Relaxed structures from a DFT study of interstitial H near the interface of amorphous HfO2 on amorphous InGaZn4O7

They can include metastable forms and reference structures, such as a clean host or a free molecule. Learned potentials proposed many of the starting structures, and made any amorphous part.

A periodic cell (Ga11HHf40In11O157Zn44, charge -1), relaxed in r2SCAN:
264
Lattice="11 0 0 0 11 0 0 0 26.5684" pbc="T T T"
O 4.399 8.614 0.125
O 10.96 7.133 0.534
O 2.961 6.466 0.656
In 1.448 2.537 0.856
O 6.767 8.959 0.937
O 9.714 9.507 0.875
Zn 0.124 10.826 1.05
Zn 7.338 7.088 1.12
O 6.159 5.539 1.276
Zn 2.848 8.373 1.429
O 1.868 9.994 1.351
Zn 5.912 1.831 1.502
O 1.259 4.497 1.48
O 5.179 10.997 1.524
In 7.979 10.506 1.607
O 10.827 1.612 2.005
Zn 4.457 6.043 2.016
Zn 3.316 0.072 2.125
Zn 10.187 7.953 2.166
O 7.792 1.442 2.296
O 2.611 1.867 2.471
O 8.866 4.205 2.511
Zn 5.514 9.142 2.508
Ga 9.249 2.441 2.738
O 5.459 3.25 2.712
O 8.455 7.257 2.764
Zn 6.866 4.542 2.901
O 4.181 7.835 2.869
Zn 1.463 5.202 3.223
O 3.406 5.443 3.604
O 0.136 6.585 3.583
O 7.022 9.943 3.598
Zn 0.935 1.866 3.72
In 3.715 3.221 3.749
H 6.146 5.82 3.892
O 10.214 9.214 3.918
O 3.944 10.58 3.988
In 9.147 5.689 4.059
Zn 5.74 0.191 4.418
O 1.711 3.536 4.429
Zn 8.182 8.628 4.415
O 9.913 1.925 4.473
Ga 3.563 7.067 4.61
O 2.147 8.391 4.573
Zn 10.062 10.991 4.724
Ga 0.365 7.995 4.771
O 7.781 4.262 4.969
O 1.231 0.329 5.095
O 4.942 2.013 5.075
Ga 2.7 10.063 5.177
Zn 6.356 3.195 5.492
Zn 6.455 6.03 5.616
O 8.205 7.101 5.608
O 4.979 7.386 5.733
O 10.205 5.088 5.84
Zn 9.343 3.251 5.938
Zn 1.114 4.673 5.954
O 8.878 10.381 6.131
O 2.414 6.121 6.26
O 5.984 10.808 6.412
O 0.054 7.952 6.574
Ga 1.13 1.378 6.651
Zn 4.639 1.247 6.817
O 5.449 4.569 6.786
Zn 5.362 8.944 6.759
O 7.738 2.327 6.872
O 0.415 3.016 6.911
O 3.265 9.523 6.885
Ga 7.67 0.454 6.994
In 9.44 6.537 7.301
O 2.807 1.148 7.423
Zn 3.816 5.375 7.435
Zn 10.175 9.561 7.387
Zn 1.961 7.649 7.555
O 0.119 0.272 7.737
O 7.796 5.408 8.149
In 6.645 3.63 8.374
O 6.352 8.318 8.36
O 5.22 2.039 8.512
Ga 2.631 10.462 8.472
Zn 0.635 3.907 8.679
O 10.755 5.633 8.738
O 7.67 0.212 8.804
O 2.62 4.165 8.845
O 3.506 6.906 8.833
O 9.384 8.382 8.772
O 1.467 9.057 8.87
Zn 3.3 2.375 9.199
Zn 4.636 8.364 9.447
Ga 0.234 0.939 9.458
Zn 5.73 0.558 9.639
In 6.75 6.441 9.584
O 4.188 10.255 9.591
O 10.709 2.621 9.821
In 7.683 9.32 9.839
O 2.036 0.768 9.856
O 5.34 4.894 10.007
In 10.926 8.938 10.314
O 7.359 3.105 10.431
In 3.29 5.503 10.418
O 10.106 10.889 10.409
Zn 8.236 1.337 10.463
Ga 10.267 5.921 10.458
O 8.427 6.141 10.922
O 6.052 7.98 10.857
O 4.059 2.108 11.04
O 0.498 7.121 11.133
O 6.866 10.992 11.135
Zn 5.565 3.367 11.34
O 8.924 8.884 11.531
In 3.325 10.987 11.528
Zn 8.403 4.272 11.633
O 10.403 4.558 11.727
Zn 10.767 2.641 11.773
O 1.585 9.8 11.947
O 2.277 4.606 12.06
O 3.707 6.884 12.094
Zn 2.063 7.957 12.174
O 9.084 1.605 12.313
Zn 9.421 10.637 12.264
Zn 2.732 2.681 12.386
Zn 8.3 7.383 12.561
Ga 5.167 7.942 12.557
O 4.695 9.725 12.595
O 1.015 1.83 12.976
Zn 6.356 10.786 12.975
Zn 0.555 5.472 13.05
O 5.139 4.019 13.159
O 6.535 7.035 13.434
O 3.722 0.938 13.464
O 8.178 4.115 13.572
Zn 3.478 5.139 13.592
Zn 1.051 10.87 13.692
O 6.543 1.624 13.811
O 1.397 7.125 13.792
Ga 8.272 2.284 13.879
O 9.55 6.678 13.899
O 10.21 9.981 13.897
Zn 6.474 5.089 13.982
Zn 10.754 8.132 14.335
O 7.152 9.596 14.306
O 2.947 3.217 14.382
O 10.935 4.281 14.633
Zn 4.073 10.265 14.609
Hf 4.8 2.247 14.678
O 4.511 8.22 14.755
O 2.18 9.731 14.897
Hf 1.134 2.702 14.983
O 9.319 1.538 15.198
Hf 9.279 5.26 15.341
O 3.115 5.76 15.432
Hf 2.581 7.717 15.435
Hf 8.74 10.331 15.383
Hf 6.502 7.851 15.537
O 0.983 0.867 15.607
O 7.26 5.898 15.616
O 4.759 0.702 16.03
O 5.104 3.775 16.04
O 8.465 8.352 16.125
O 8.197 3.763 16.241
O 0.644 7.953 16.169
O 7.53 0.473 16.549
O 10.243 10.008 16.639
O 1.842 3.317 16.809
Hf 1.306 10.282 16.87
O 5.378 6.573 17.027
O 5.875 9.11 17.025
Hf 3.392 4.64 17.118
O 9.815 6.028 17.122
Hf 8.73 2.071 17.237
O 2.897 8.781 17.207
Hf 6.604 4.722 17.383
Hf 10.096 8.033 17.474
Hf 5.841 0.08 17.672
O 1.948 0.696 18.091
O 10.256 3.52 18.068
Hf 4.469 7.932 18.2
O 10.159 1.037 18.304
O 7.243 2.87 18.344
O 2.97 6.23 18.314
Hf 0.913 2.305 18.521
O 4.888 4.273 18.505
O 7.689 5.817 18.748
O 0.33 9.389 18.657
O 8.747 8.666 18.924
O 7.499 0.298 19.012
O 4.727 9.886 18.98
O 5.085 1.493 19.213
O 2.316 3.799 19.225
Hf 9.574 5.114 19.188
O 0.273 6.83 19.311
Hf 9.361 10.605 19.576
O 5.636 7.423 19.836
Hf 4.188 3.23 20.092
Hf 1.838 5.67 20.088
Hf 7.213 1.993 20.332
Hf 7.662 7.686 20.304
O 8.656 3.639 20.383
Hf 1.074 8.779 20.383
O 0.639 1.992 20.523
O 2.755 7.569 20.615
O 2.396 10.314 20.588
Hf 4.356 10.973 20.572
O 10.953 4.668 20.737
O 8.99 1.124 20.852
O 8.981 6.401 20.949
O 5.893 3.413 21.118
O 10.881 10.347 21.062
O 3.338 1.671 21.202
O 3.571 4.998 21.196
O 8.351 9.515 21.288
O 6.165 0.519 21.437
Hf 10.022 2.745 21.572
Hf 4.69 7.371 21.674
Hf 1.589 0.722 21.87
O 4.712 9.441 21.899
O 10.967 7.988 22.06
O 6.708 7.985 22.166
O 1.407 5.937 22.315
Hf 10.219 5.9 22.486
O 5.755 5.874 22.618
O 7.853 2.536 22.666
Hf 6.599 10.037 22.722
O 1.732 3.239 22.95
Hf 9.896 9.869 22.858
O 10.838 1.156 22.952
Hf 6.54 4.063 22.987
O 1.632 9.73 23.037
Hf 2.949 4.667 23.144
O 10.302 3.946 23.203
O 3.577 7.286 23.369
O 8.277 5.481 23.461
Hf 1.549 7.711 23.468
O 4.621 3.481 23.646
O 8.29 10.89 23.552
O 2.36 0.993 23.819
O 8.848 8.262 23.772
Hf 7.109 7.078 24.099
O 5.732 0.605 24.243
Hf 0.543 2.466 24.497
O 10.957 6.726 24.47
O 6.078 8.902 24.509
Hf 7.759 1.497 24.665
O 10.771 9.691 24.756
Hf 4.068 1.893 24.89
Zn 9.139 4.138 24.908
O 2.454 5.674 24.851
O 7.176 3.561 24.978
O 9.546 2.102 25.109
Hf 1.845 10.428 25.055
O 5.601 6.105 25.223
O 2.144 8.397 25.294
Hf 3.916 7.145 25.484
O 2.402 2.927 25.6
Hf 9.847 8.107 25.646
O 10.992 4.113 25.733
O 3.677 0.031 25.779
O 8.18 7.022 25.913
O 0.807 0.904 26.049
Hf 5.572 10.186 26.077
O 7.321 0.349 26.304
Zn 5.933 4.388 26.289
O 5.111 2.594 26.427
Hf 1.097 5.653 26.408

A periodic cell (Ga11HHf40In11O157Zn44, charge +1), relaxed in r2SCAN:
264
Lattice="11 0 0 0 11 0 0 0 26.5684" pbc="T T T"
O 4.364 8.635 0.187
O 2.946 6.544 0.635
O 0.049 7.189 0.562
In 1.489 2.523 0.839
O 6.808 8.973 0.848
O 9.724 9.507 0.849
Zn 2.437 8.452 0.854
Zn 0.116 10.849 1.02
Zn 7.35 7.096 1.111
Zn 5.924 1.795 1.422
O 1.346 4.497 1.446
O 6.105 5.6 1.363
O 5.155 10.984 1.511
O 1.77 10 1.604
In 8.008 10.528 1.554
O 10.858 1.615 2.002
Zn 4.338 6.117 1.978
Zn 3.317 0.033 2.158
Zn 10.182 7.943 2.185
O 7.813 1.452 2.285
Zn 5.6 9.191 2.405
O 2.628 1.842 2.468
O 5.415 3.229 2.59
O 8.88 4.142 2.677
Zn 6.895 4.41 2.718
Ga 9.296 2.381 2.77
O 8.44 7.261 2.773
O 4.416 7.833 3.052
H 3.577 8.317 3.109
Zn 1.461 5.162 3.205
O 3.446 5.436 3.638
O 7.084 9.966 3.551
Zn 0.989 1.813 3.707
In 3.741 3.195 3.725
O 0.119 6.486 3.664
O 10.299 9.156 3.911
O 3.982 10.519 3.997
In 9.046 5.712 4.13
Zn 5.782 0.194 4.377
O 1.724 3.513 4.419
O 9.972 1.863 4.5
Zn 8.227 8.7 4.463
O 2.264 8.258 4.575
O 7.096 4.867 4.652
Zn 10.155 10.924 4.72
Ga 0.438 7.937 4.764
Ga 3.541 6.809 4.937
O 5.024 2.02 5.02
O 1.285 0.258 5.088
Ga 2.751 9.981 5.187
Zn 6.365 3.325 5.463
O 8.301 7.194 5.67
Zn 1.03 4.63 5.908
O 10.05 4.937 5.869
O 5.04 7.284 5.862
Zn 9.56 3.04 6.103
O 8.905 10.354 6.093
Zn 6.567 6.1 6.152
O 2.402 6.009 6.324
O 6.012 10.803 6.373
Ga 1.193 1.317 6.639
O 0.145 7.913 6.577
O 7.772 2.384 6.72
Zn 4.688 1.282 6.769
Zn 5.368 8.955 6.78
Ga 7.695 0.464 6.931
O 0.47 2.965 6.924
O 5.343 4.434 6.886
O 3.293 9.451 6.899
In 9.481 6.564 7.333
O 2.862 1.099 7.394
Zn 10.22 9.544 7.376
Zn 3.748 5.23 7.593
Zn 1.969 7.637 7.637
O 0.092 0.289 7.703
O 7.627 5.512 7.961
In 6.599 3.616 8.415
O 6.36 8.323 8.372
O 5.238 1.984 8.507
Ga 2.674 10.447 8.477
O 7.707 0.247 8.744
Zn 0.643 3.863 8.722
O 10.714 5.565 8.727
O 9.421 8.37 8.75
O 2.605 4.125 8.916
O 3.474 6.885 8.869
O 1.448 9.1 8.858
Zn 3.329 2.336 9.218
Ga 0.238 0.914 9.442
Zn 4.642 8.338 9.482
Zn 5.757 0.519 9.635
In 6.741 6.44 9.616
O 4.2 10.234 9.6
O 2.045 0.774 9.83
O 10.667 2.586 9.81
In 7.724 9.328 9.805
O 5.334 4.883 10.011
In 10.952 8.94 10.347
Zn 8.284 1.346 10.422
O 7.375 3.113 10.4
O 10.097 10.876 10.388
In 3.282 5.503 10.486
Ga 10.297 5.908 10.464
O 8.443 6.113 10.871
O 6.057 7.976 10.875
O 4.083 2.089 11.046
O 0.562 7.095 11.07
O 6.925 10.972 11.1
Zn 5.58 3.351 11.362
O 8.953 8.854 11.505
In 3.325 10.982 11.535
Zn 8.423 4.261 11.639
O 10.422 4.545 11.721
Zn 10.772 2.622 11.773
O 1.579 9.791 11.925
O 2.279 4.587 12.095
O 3.713 6.89 12.109
Zn 2.071 7.956 12.188
O 9.082 1.603 12.295
Zn 9.4 10.628 12.254
Zn 2.751 2.663 12.404
Zn 8.302 7.374 12.55
Ga 5.169 7.949 12.594
O 4.714 9.741 12.581
Zn 6.377 10.783 12.948
O 1.021 1.82 12.971
Zn 0.552 5.455 13.077
O 5.142 4.016 13.158
O 6.553 7.024 13.428
O 3.711 0.941 13.461
O 8.177 4.109 13.562
Zn 3.485 5.123 13.619
Zn 1.041 10.868 13.695
O 6.54 1.618 13.78
O 1.386 7.123 13.786
Ga 8.271 2.277 13.868
O 9.557 6.661 13.878
O 10.207 9.976 13.88
Zn 6.479 5.084 13.984
Zn 10.742 8.127 14.337
O 7.165 9.591 14.285
O 2.953 3.21 14.401
O 10.929 4.271 14.638
Zn 4.077 10.267 14.603
Hf 4.806 2.24 14.677
O 4.52 8.214 14.718
O 2.182 9.73 14.882
Hf 1.134 2.695 14.981
O 9.318 1.531 15.185
Hf 9.281 5.263 15.347
O 3.111 5.765 15.432
Hf 2.577 7.723 15.424
Hf 8.743 10.332 15.374
Hf 6.51 7.848 15.532
O 0.979 0.863 15.607
O 7.265 5.897 15.616
O 4.759 0.694 16.02
O 5.107 3.775 16.032
O 8.471 8.349 16.116
O 8.197 3.762 16.231
O 0.644 7.95 16.164
O 7.53 0.471 16.541
O 10.246 10.008 16.632
O 1.829 3.321 16.809
Hf 1.31 10.283 16.87
O 5.376 6.575 17.018
O 5.873 9.108 17.013
Hf 3.388 4.636 17.105
O 9.817 6.031 17.131
Hf 8.726 2.071 17.224
O 2.902 8.781 17.191
Hf 6.599 4.721 17.374
Hf 10.095 8.04 17.468
Hf 5.842 0.074 17.66
O 1.943 0.703 18.089
O 10.244 3.522 18.073
Hf 4.466 7.931 18.193
O 10.152 1.039 18.299
O 7.242 2.87 18.335
O 2.963 6.226 18.306
Hf 0.907 2.314 18.507
O 4.881 4.274 18.495
O 7.68 5.818 18.745
O 0.33 9.393 18.654
O 8.745 8.672 18.925
O 7.492 0.295 19.007
O 4.728 9.885 18.969
O 5.092 1.499 19.212
O 2.307 3.802 19.228
Hf 9.558 5.114 19.183
O 0.277 6.845 19.332
Hf 9.355 10.612 19.56
O 5.629 7.421 19.839
Hf 4.182 3.236 20.081
Hf 1.848 5.684 20.065
Hf 7.196 1.989 20.313
Hf 7.651 7.692 20.297
O 8.636 3.638 20.389
Hf 1.062 8.772 20.382
O 0.61 2.004 20.516
Hf 4.344 10.978 20.55
O 2.757 7.576 20.595
O 2.383 10.316 20.551
O 10.935 4.679 20.753
O 8.97 1.117 20.861
O 8.973 6.408 20.938
O 5.888 3.422 21.112
O 10.866 10.344 21.057
O 3.314 1.678 21.168
O 3.57 5.016 21.194
O 8.334 9.517 21.298
O 6.152 0.516 21.438
Hf 9.995 2.741 21.568
Hf 4.675 7.379 21.668
Hf 1.569 0.725 21.812
O 4.699 9.444 21.879
O 10.934 7.992 22.091
O 6.699 7.977 22.173
O 1.404 5.97 22.325
Hf 10.224 5.886 22.445
O 7.835 2.533 22.687
O 5.701 5.887 22.684
Hf 6.556 10.036 22.721
Hf 9.847 9.886 22.835
O 1.71 3.287 22.949
O 10.835 1.144 22.961
Hf 6.525 4.07 22.974
O 1.658 9.721 22.987
Hf 2.952 4.688 23.135
O 10.279 3.939 23.212
O 8.261 5.489 23.424
O 3.551 7.362 23.368
Hf 1.511 7.724 23.486
O 4.609 3.474 23.627
O 8.248 10.886 23.575
O 2.379 1.027 23.745
O 8.799 8.291 23.822
Hf 7.118 7.066 24.1
O 5.69 0.57 24.242
Hf 0.513 2.506 24.476
O 10.96 6.722 24.513
O 5.945 8.831 24.523
Hf 7.744 1.525 24.652
O 10.787 9.66 24.71
Hf 4.05 1.897 24.856
Zn 9.108 4.165 24.907
O 2.499 5.725 24.857
Hf 1.81 10.49 24.931
O 7.156 3.591 24.987
O 9.524 2.109 25.115
O 5.622 6.1 25.291
O 2.14 8.468 25.333
Hf 3.996 7.201 25.425
O 2.378 2.942 25.566
O 10.96 4.132 25.741
Hf 9.841 8.108 25.654
O 3.615 0.033 25.774
O 8.216 6.954 25.924
O 0.8 0.908 26.022
Hf 5.531 10.198 26.05
O 7.249 0.41 26.316
Zn 5.892 4.4 26.319
O 5.085 2.608 26.393
Hf 1.101 5.648 26.37

A periodic cell (Ga11HHf40In11O157Zn44, charge -1), relaxed in r2SCAN:
264
Lattice="11 0 0 0 11 0 0 0 26.5684" pbc="T T T"
O 2.986 6.445 0.565
O 10.984 7.136 0.555
In 1.472 2.563 0.827
O 6.762 8.998 0.869
O 9.706 9.496 0.881
Zn 2.708 8.423 0.979
Zn 0.049 10.882 0.997
Zn 7.327 7.138 1.113
O 1.844 10.088 1.121
O 6.091 5.63 1.343
O 5.145 0.016 1.446
Zn 5.875 1.829 1.445
O 1.319 4.526 1.437
In 7.986 10.534 1.571
O 10.824 1.63 1.983
Zn 4.326 6.068 2.014
Zn 3.29 0.063 2.067
Zn 10.158 7.925 2.193
O 7.761 1.47 2.276
Zn 5.543 9.263 2.426
O 2.594 1.847 2.455
O 4.066 8.045 2.529
O 5.342 3.292 2.566
O 8.847 4.156 2.651
Zn 6.864 4.423 2.712
Ga 9.257 2.392 2.763
O 8.404 7.275 2.777
Zn 1.423 5.18 3.201
H 3.514 8.257 3.303
O 7.029 9.966 3.557
Zn 0.952 1.821 3.702
O 3.419 5.499 3.668
O 0.088 6.508 3.654
In 3.703 3.198 3.753
O 10.317 9.167 3.89
O 3.948 10.501 3.926
In 9.01 5.717 4.127
Zn 5.742 0.22 4.383
O 1.677 3.538 4.392
O 9.94 1.867 4.483
Zn 8.195 8.714 4.479
O 7.06 4.87 4.638
O 2.285 8.227 4.591
Zn 10.139 10.928 4.71
Ga 0.43 7.947 4.768
O 4.995 2.022 5.019
O 1.276 0.255 5.071
Ga 3.436 6.718 5.103
Ga 2.757 9.985 5.186
Zn 6.346 3.328 5.476
O 8.269 7.197 5.668
O 5.043 7.342 5.675
Zn 0.968 4.593 5.909
O 10.008 4.929 5.863
Zn 9.526 3.026 6.101
Zn 6.529 6.114 6.136
O 8.879 10.325 6.066
O 2.341 5.943 6.425
O 5.984 10.801 6.362
Ga 1.175 1.299 6.637
O 0.133 7.899 6.582
O 7.745 2.366 6.714
Zn 4.667 1.28 6.781
Zn 5.344 8.943 6.757
Ga 7.673 0.445 6.911
O 0.431 2.941 6.931
O 5.33 4.467 6.891
O 3.313 9.472 6.891
In 9.455 6.551 7.332
O 2.84 1.095 7.407
Zn 10.189 9.531 7.365
O 0.077 0.264 7.703
Zn 3.716 5.132 7.673
Zn 1.854 7.537 7.752
O 7.635 5.491 7.956
O 6.329 8.284 8.34
In 6.622 3.585 8.402
O 5.218 1.981 8.52
Ga 2.671 10.425 8.474
O 7.691 0.221 8.73
Zn 0.615 3.849 8.723
O 10.756 5.595 8.726
O 9.412 8.365 8.757
O 3.434 6.852 8.893
O 1.445 9.081 8.887
O 2.573 4.086 8.973
Zn 3.312 2.301 9.237
Ga 0.23 0.901 9.438
Zn 4.622 8.314 9.445
Zn 5.762 0.492 9.613
In 6.725 6.405 9.606
O 4.196 10.216 9.611
O 2.032 0.747 9.843
O 10.641 2.569 9.817
In 7.7 9.301 9.795
O 5.312 4.863 10.039
Zn 8.291 1.333 10.412
O 7.373 3.094 10.422
In 10.928 8.935 10.356
O 10.087 10.879 10.404
In 3.273 5.483 10.524
Ga 10.298 5.9 10.465
O 8.441 6.101 10.876
O 6.045 7.967 10.855
O 4.065 2.074 11.076
O 0.55 7.093 11.102
O 6.93 10.966 11.103
Zn 5.576 3.327 11.362
O 8.941 8.848 11.515
In 3.336 10.969 11.541
Zn 8.425 4.242 11.636
O 10.423 4.534 11.725
Zn 10.767 2.604 11.775
O 1.587 9.788 11.954
O 2.261 4.585 12.142
O 3.717 6.868 12.165
Zn 2.074 7.947 12.19
O 9.083 1.593 12.32
Zn 9.371 10.618 12.261
Zn 2.741 2.658 12.415
Zn 8.307 7.353 12.539
Ga 5.183 7.942 12.562
O 4.722 9.728 12.604
Zn 6.386 10.781 12.948
O 1.018 1.812 12.989
Zn 0.563 5.45 13.073
O 5.149 3.999 13.18
O 6.552 7.031 13.433
O 3.725 0.926 13.493
O 8.19 4.105 13.576
Zn 3.499 5.12 13.637
Zn 1.044 10.856 13.692
O 6.55 1.609 13.809
O 1.386 7.127 13.802
Ga 8.28 2.272 13.884
O 9.557 6.657 13.884
O 10.204 9.975 13.891
Zn 6.487 5.086 13.97
Zn 10.741 8.125 14.336
O 7.165 9.595 14.305
O 2.959 3.2 14.415
O 10.939 4.268 14.646
Zn 4.086 10.259 14.616
Hf 4.812 2.234 14.689
O 4.521 8.223 14.771
O 2.183 9.734 14.901
Hf 1.135 2.687 14.984
O 9.33 1.537 15.21
Hf 9.28 5.246 15.333
Hf 2.583 7.718 15.428
Hf 8.75 10.329 15.386
O 3.115 5.761 15.454
Hf 6.519 7.85 15.533
O 0.978 0.863 15.63
O 7.267 5.893 15.612
O 4.767 0.699 16.049
O 5.114 3.771 16.059
O 8.48 8.342 16.117
O 8.198 3.756 16.246
O 0.651 7.953 16.173
O 7.532 0.477 16.541
O 10.248 9.998 16.648
O 1.843 3.308 16.811
Hf 1.312 10.274 16.872
O 5.399 6.579 17.024
O 5.896 9.111 17.029
Hf 3.397 4.627 17.121
O 9.816 6.018 17.113
Hf 8.732 2.064 17.249
O 2.901 8.779 17.205
Hf 6.612 4.732 17.378
Hf 10.109 8.022 17.475
Hf 5.854 0.081 17.672
O 1.972 0.676 18.103
O 10.264 3.511 18.073
Hf 4.48 7.94 18.183
O 10.183 1.03 18.293
O 2.978 6.229 18.31
O 7.263 2.905 18.361
Hf 0.93 2.291 18.5
O 4.903 4.294 18.51
O 0.345 9.379 18.666
O 7.706 5.857 18.757
O 8.752 8.685 18.909
O 7.531 0.339 18.997
O 4.734 9.891 18.98
O 5.097 1.501 19.205
O 2.336 3.798 19.204
Hf 9.601 5.118 19.173
O 0.266 6.807 19.275
Hf 9.379 10.615 19.577
O 5.631 7.41 19.817
Hf 4.205 3.231 20.078
Hf 1.851 5.678 20.056
Hf 7.672 7.647 20.241
Hf 7.237 2.022 20.338
O 8.675 3.665 20.4
Hf 1.099 8.8 20.392
O 0.661 1.988 20.503
O 2.764 7.568 20.608
O 2.422 10.317 20.638
Hf 4.38 10.986 20.571
O 10.978 4.667 20.724
O 9.015 1.151 20.845
O 9.014 6.41 20.93
O 5.904 3.444 21.107
O 10.903 10.362 21.062
O 3.365 1.681 21.21
O 3.556 4.977 21.195
O 8.379 9.531 21.279
O 6.194 0.533 21.418
Hf 10.064 2.764 21.549
Hf 4.708 7.385 21.656
Hf 1.603 0.753 21.882
O 4.772 9.442 21.868
O 6.758 7.954 22.111
O 10.994 7.988 22.054
O 1.414 5.937 22.304
Hf 10.226 5.911 22.469
O 5.73 5.898 22.634
Hf 6.691 10.009 22.633
O 7.825 2.548 22.663
O 10.827 1.151 22.948
O 1.67 3.163 22.854
Hf 9.951 9.891 22.874
Hf 6.522 4.084 22.986
Hf 2.885 4.59 23.095
O 1.576 9.736 23.083
O 10.297 3.961 23.196
O 8.28 5.491 23.431
O 3.599 7.409 23.364
Hf 1.56 7.705 23.476
O 8.317 10.899 23.539
O 4.596 3.485 23.606
O 2.35 0.99 23.831
O 8.898 8.256 23.76
Hf 7.16 7.1 24.076
O 5.732 0.654 24.236
O 6.18 8.941 24.434
Hf 0.506 2.472 24.488
O 10.966 6.723 24.48
Hf 7.75 1.515 24.622
O 2.448 5.695 24.758
O 10.742 9.74 24.812
Hf 4.063 1.901 24.857
Zn 9.12 4.157 24.895
O 7.164 3.586 24.982
O 9.53 2.127 25.099
Hf 1.829 10.444 25.102
O 5.667 6.09 25.222
O 2.085 8.372 25.34
Hf 3.972 7.084 25.388
O 2.381 2.987 25.53
O 3.686 0.051 25.75
O 10.967 4.136 25.727
Hf 9.864 8.117 25.661
O 8.196 7.033 25.915
O 0.784 0.969 26.025
Hf 5.595 10.214 25.982
O 7.324 0.387 26.28
Zn 5.914 4.412 26.316
Hf 1.099 5.666 26.346
O 5.074 2.642 26.393
O 4.428 8.616 26.494
